Relaxed surfaces of V3N2 (Pmn21)

Miller indices refer to the conventional cell with roughly a = 2.8 Å, b = 7.0 Å, c = 4.8 Å. A slab's termination, or an adsorbate's site, needn't be the most stable one. Unless it was free, the lattice is the bulk crystal's, which may come from another functional.

A (001) slab (12 N and 18 V atoms), relaxed in PBEsol with the first 12 atoms held:
30
Lattice="2.7922 0 0 0 7.0559 0 0 0 28.9496" pbc="T T F"
N 0 7.035 12.025
V 0 3.525 12.102
N 1.396 4.608 12.866
V 0 1.296 13.606
V 0 5.794 13.641
N 1.396 0.021 14.436
V 1.396 3.531 14.513
N 0 2.448 15.277
V 1.396 5.76 16.017
V 1.396 1.262 16.052
N 0 7.035 16.847
V 0 3.525 16.924
V 0 3.389 7.495
N 1.396 4.595 7.935
V 0 5.702 8.822
V 0 1.366 8.908
N 1.396 7.051 9.515
V 1.396 3.557 9.711
N 0 2.443 10.485
V 1.396 1.229 11.229
V 1.396 5.753 11.187
N 1.396 4.568 17.727
V 0 1.318 18.426
V 0 5.779 18.39
N 1.396 0.033 19.184
V 1.396 3.569 19.456
N 0 2.5 20.239
V 1.396 1.217 20.722
V 1.396 5.873 20.744
N 0 6.943 21.405

A (001) slab (12 N and 18 V atoms), relaxed in PBEsol with the first 10 atoms held:
30
Lattice="2.7922 0 0 0 7.0559 0 0 0 28.2626" pbc="T T F"
N 0 2.448 12.102
V 1.396 5.76 12.842
V 1.396 1.262 12.877
V 0 3.525 13.749
N 0 7.035 13.672
N 1.396 4.608 14.513
V 0 1.296 15.253
V 0 5.794 15.288
N 1.396 0.021 16.083
V 1.396 3.531 16.16
N 0 2.337 7.423
V 1.396 1.312 8.022
V 1.396 5.823 8.197
V 0 3.516 8.845
N 0 7.046 8.851
N 1.396 4.575 9.675
V 0 5.805 10.435
V 0 1.303 10.453
N 1.396 0.015 11.262
V 1.396 3.521 11.317
N 0 2.445 16.924
V 1.396 1.267 17.687
V 1.396 5.748 17.696
V 0 3.551 18.533
N 0 7.032 18.468
N 1.396 4.606 19.4
V 0 1.306 20.119
V 0 5.893 20.109
N 1.396 0.084 20.685
V 1.396 3.385 20.833

A (011) slab (12 N and 18 V atoms), relaxed in PBEsol with the first 10 atoms held:
30
Lattice="2.7922 0 0 0 8.5463 0 0 0 25.1232" pbc="T T F"
V 1.396 3.396 11.311
V 1.396 6.084 11.295
N 0 7.605 11.261
V 0 1.039 11.823
N 0 2.933 12.553
N 1.396 0.455 13.228
V 0 4.751 13.305
N 1.396 6.076 13.325
V 0 7.493 13.295
V 1.396 2.39 13.862
N 0 4.862 7.319
V 1.396 0.683 7.36
V 1.396 3.509 7.438
V 0 6.733 7.84
N 0 0.17 8.498
V 0 1.993 9.317
V 0 4.77 9.332
N 1.396 6.292 9.253
N 1.396 3.349 9.366
V 1.396 8.228 9.866
N 0 1.747 15.239
V 1.396 0.247 15.298
V 1.396 6.134 15.278
V 0 3.732 15.816
N 0 5.661 16.574
V 0 1.586 17.15
N 1.396 3.103 17.186
V 0 7.495 17.28
N 1.396 0.243 17.468
V 1.396 4.94 17.64

A (101) slab (20 N and 30 V atoms), relaxed in PBEsol with the first 20 atoms held:
50
Lattice="5.5723 0 0 0 7.0559 0 0 0 26.6804" pbc="T T F"
N 4.184 2.448 11.326
N 1.398 4.608 11.326
N 2.757 0.021 12.113
N 5.543 7.035 12.113
V 0.038 3.525 12.151
V 2.824 3.531 12.151
V 1.339 1.296 12.905
V 4.155 1.262 12.922
V 1.369 5.794 12.922
V 4.125 5.76 12.905
N 2.785 2.448 13.742
N 5.571 4.608 13.742
N 1.358 0.021 14.529
N 4.144 7.035 14.529
V 1.425 3.531 14.568
V 4.211 3.525 14.568
V 2.756 1.262 15.339
V 5.512 1.296 15.321
V 2.726 5.76 15.321
V 5.542 5.794 15.339
N 2.78 0.06 7.583
N 5.566 6.996 7.583
V 1.311 1.199 8.243
V 4.257 1.184 8.182
V 1.471 5.872 8.182
V 4.097 5.857 8.243
N 0 2.543 8.759
N 2.786 4.513 8.759
V 1.434 3.538 9.696
V 4.22 3.518 9.696
N 4.161 0.013 9.762
N 1.375 7.043 9.762
V 2.72 1.325 10.541
V 5.561 1.282 10.513
V 5.506 5.731 10.541
V 2.775 5.774 10.513
N 1.385 2.452 16.15
N 4.171 4.604 16.15
N 2.713 0.025 17.006
V 2.796 3.499 17.021
V 0.01 3.557 17.021
N 5.499 7.031 17.006
V 1.268 1.292 17.628
V 4.054 5.764 17.628
V 4.173 1.361 17.7
V 1.387 5.695 17.7
N 0.034 2.303 18.731
N 2.82 4.753 18.731
V 1.647 3.354 19.144
V 4.433 3.702 19.144

A (111) slab (20 N and 30 V atoms), relaxed in PBEsol with the first 19 atoms held:
50
Lattice="5.5723 0 0 1.3991 7.4582 0 0 0 24.8916" pbc="T T F"
V 2.738 1.235 10.742
V 5.554 1.197 10.748
V 1.437 3.588 10.751
V 4.223 3.594 10.754
N 4.184 2.054 11.908
N 1.37 6.921 11.852
N 4.156 6.961 11.866
V 2.768 5.485 12.216
V 5.524 5.458 12.188
N 1.398 4.097 12.608
V 4.155 0.414 13.034
V 1.339 0.452 13.028
V 2.824 2.811 13.04
V 5.61 2.805 13.037
N 5.543 6.138 14.138
N 2.785 1.271 14.194
N 2.757 6.178 14.152
V 1.369 4.702 14.502
V 4.125 4.675 14.474
N 1.456 3.677 7.448
N 5.546 0.861 7.506
N 2.779 0.966 7.555
V 2.854 7.116 7.743
N 4.193 5.617 7.814
V 5.504 7.073 7.804
V 1.297 2.028 8.34
V 2.825 4.435 8.413
V 5.614 4.398 8.409
V 4.175 1.961 8.488
N 1.383 0.214 9.606
N 4.158 0.25 9.626
N 5.605 2.859 9.606
V 1.362 6.203 9.933
V 4.177 6.255 9.909
N 2.811 4.855 10.298
N 5.556 3.315 14.912
V 1.417 2.041 15.309
V 1.361 7.117 15.306
V 4.153 7.103 15.311
V 4.184 2.011 15.367
N 1.375 0.512 16.505
N 1.367 5.357 16.513
N 4.129 5.389 16.45
V 2.795 3.874 16.663
V 5.469 3.932 16.718
V 5.539 6.607 17.321
N 4.152 2.642 17.41
V 2.831 1.24 17.531
V 5.51 1.261 17.494
V 2.749 6.368 17.537

A (110) slab (16 N and 24 V atoms), relaxed in PBEsol:
40
Lattice="4.8222 0 0 0 7.5883 0 0 0 24.5754" pbc="T T F"
V 2.361 6.826 7.542
N 0.958 0.437 7.881
V 3.179 4.314 7.986
N 1.489 5.23 7.958
V 2.332 1.699 8.448
N 4.046 2.751 8.53
V 0.05 6.434 8.571
V 0.825 3.785 9.048
N 3.219 7.579 9.082
V 4.796 1.201 9.447
V 2.379 5.888 9.872
V 3.232 3.293 10.357
N 0.774 7.042 10.363
N 1.591 4.274 10.742
V 2.365 0.682 10.862
N 4.038 1.758 11.232
V 4.76 5.35 11.165
N 3.18 6.57 11.64
V 0.847 2.742 11.653
V 4.815 0.145 12.096
V 2.404 4.875 12.479
V 3.258 2.277 12.922
N 0.768 6.038 12.935
N 1.627 3.262 13.343
V 2.349 7.258 13.41
V 4.776 4.338 13.713
N 4.002 0.746 13.833
V 0.821 1.726 14.219
N 3.185 5.566 14.212
V 4.79 6.72 14.703
V 2.385 3.819 15.129
V 3.236 1.235 15.527
N 0.808 5.029 15.493
N 1.635 2.268 16.046
V 2.461 6.174 16.005
V 4.743 3.321 16.127
V 0.768 0.706 16.589
N 3.9 7.378 16.617
N 3.369 4.582 16.694
V 4.772 5.782 17.033

A (120) slab (20 N and 30 V atoms), relaxed in PBEsol:
50
Lattice="4.8222 0 0 0 8.9984 0 0 0 24.9931" pbc="T T F"
V 2.458 5.207 7.595
N 3.123 3.468 7.665
N 4.109 6.192 7.819
V 3.206 7.92 7.817
V 2.39 1.614 8.03
N 1.536 8.829 8.049
V 4.744 4.347 8.417
V 0.828 7.093 8.643
N 0.806 2.548 8.757
V 0.041 0.72 8.967
V 2.341 3.603 9.526
V 3.239 6.238 9.728
N 3.19 1.712 9.779
V 2.386 8.857 10.042
N 4.04 4.511 10.184
N 1.6 7.07 10.413
V 4.805 2.695 10.572
V 0.843 5.361 10.843
N 0.775 0.833 10.857
V 4.77 7.982 11.135
V 2.357 1.862 11.697
N 3.182 0.011 11.955
V 3.26 4.507 11.952
V 2.403 7.151 12.254
N 4.02 2.786 12.391
N 1.609 5.346 12.602
V 4.814 0.981 12.739
V 0.849 3.625 13.041
N 0.771 8.121 13.038
V 4.768 6.27 13.296
V 2.359 0.15 13.858
N 3.186 7.299 14.136
V 3.255 2.771 14.15
V 2.394 5.437 14.422
N 4.011 1.062 14.58
N 1.629 3.621 14.809
V 4.797 8.273 14.951
N 0.779 6.42 15.214
V 0.828 1.894 15.265
V 4.752 4.529 15.467
V 2.452 7.412 16.026
N 3.218 5.584 16.236
V 3.239 1.038 16.35
V 2.333 3.785 16.577
N 3.947 8.301 16.944
V 4.801 6.518 16.963
V 0.795 0.212 17.176
N 1.698 1.94 17.174
N 0.712 4.664 17.328
V 0.047 2.925 17.398

A (121) slab (24 N and 36 V atoms), relaxed in PBEsol with the first 20 atoms held:
60
Lattice="5.5723 0 0 -2.774 8.5522 0 0 0 25.8208" pbc="T T F"
N 0.011 2.928 11.267
V -0.018 1.047 11.914
V 2.738 1.085 11.919
V 1.351 6.133 12.447
N 2.797 4.71 12.488
V -1.405 6.152 12.481
N 2.769 7.633 12.514
N -0.017 7.668 12.538
V 1.437 3.35 12.556
V 4.223 3.355 12.56
N 4.184 1.562 13.261
V 1.381 8.234 13.907
V -1.435 8.272 13.912
V -0.048 4.768 14.441
N 1.398 3.344 14.481
V 2.768 4.786 14.475
N -1.416 6.302 14.532
N 1.37 6.267 14.508
V 0.038 1.984 14.55
V 2.824 1.989 14.554
N 2.878 5.494 7.382
V 2.702 3.747 8.017
V -0.07 3.647 8.213
N 0.022 7.447 8.253
N -0.037 1.77 8.544
V -1.334 6.081 8.506
V 1.456 6.083 8.46
V 1.437 0.328 8.575
V 4.119 0.303 8.62
N 2.793 1.791 8.581
N 1.416 4.302 9.264
V 1.382 2.398 9.911
V 4.144 2.454 9.931
N -1.368 6.064 10.444
V 0.005 7.523 10.426
V 2.759 7.479 10.44
N 1.381 0.431 10.514
N 4.157 0.456 10.54
V 0.052 4.732 10.564
V 2.813 4.729 10.566
N 2.785 0.201 15.259
V -0.008 6.878 15.926
V 2.761 6.89 15.938
V 4.132 3.416 16.412
V 1.412 0.641 16.544
N -0.003 1.994 16.472
V 1.398 3.419 16.454
N -0.005 4.942 16.506
N 2.768 4.97 16.528
V 4.176 0.623 16.586
N -1.381 7.365 17.292
V -1.385 5.419 17.902
V 1.379 5.432 17.929
V 2.805 2.164 18.32
V -0.089 2.205 18.36
N 4.124 3.569 18.412
V 0.133 7.851 18.381
V 2.764 7.91 18.401
N 1.372 3.482 18.457
N 4.173 0.72 18.715

A (012) slab (20 N and 30 V atoms), relaxed in PBEsol with the first 17 atoms held:
50
Lattice="2.7922 0 0 0 14.913 0 0 0 24.8983" pbc="T T F"
N 0 1.01 10.774
N 1.396 8.507 10.76
N 0 11.075 10.771
V 0 2.768 11.843
V 1.396 10.203 11.888
V 1.396 5.176 11.979
V 0 12.627 11.981
N 1.396 13.898 12.354
V 0 0.359 12.704
V 1.396 7.771 12.681
N 1.396 1.83 13.041
N 0 4.398 13.053
N 0 9.246 13.055
V 0 11.004 14.125
V 1.396 3.526 14.169
V 0 5.95 14.263
V 1.396 13.412 14.261
V 1.396 3.764 7.429
V 1.396 8.737 7.437
V 0 1.289 7.481
V 0 11.03 7.513
N 1.396 12.334 7.661
V 1.396 6.194 8.241
V 0 13.645 8.173
N 1.396 0.229 8.436
N 0 2.908 8.427
N 0 7.687 8.409
V 1.396 1.952 9.585
V 0 9.453 9.575
V 0 4.382 9.693
V 1.396 11.846 9.693
N 1.396 5.671 10.092
V 0 7.056 10.437
V 1.396 14.443 10.401
N 1.396 7.194 14.698
V 0 8.561 14.929
V 1.396 1.062 14.967
N 0 2.506 15.288
N 1.396 10.047 15.277
N 0 12.635 15.37
V 1.396 11.696 16.454
V 0 14.227 16.509
V 0 4.315 16.553
V 1.396 6.799 16.662
N 1.396 0.485 17.058
V 0 1.892 17.103
V 1.396 9.392 17.132
N 1.396 3.275 17.372
N 0 10.619 17.42
N 0 5.968 17.452
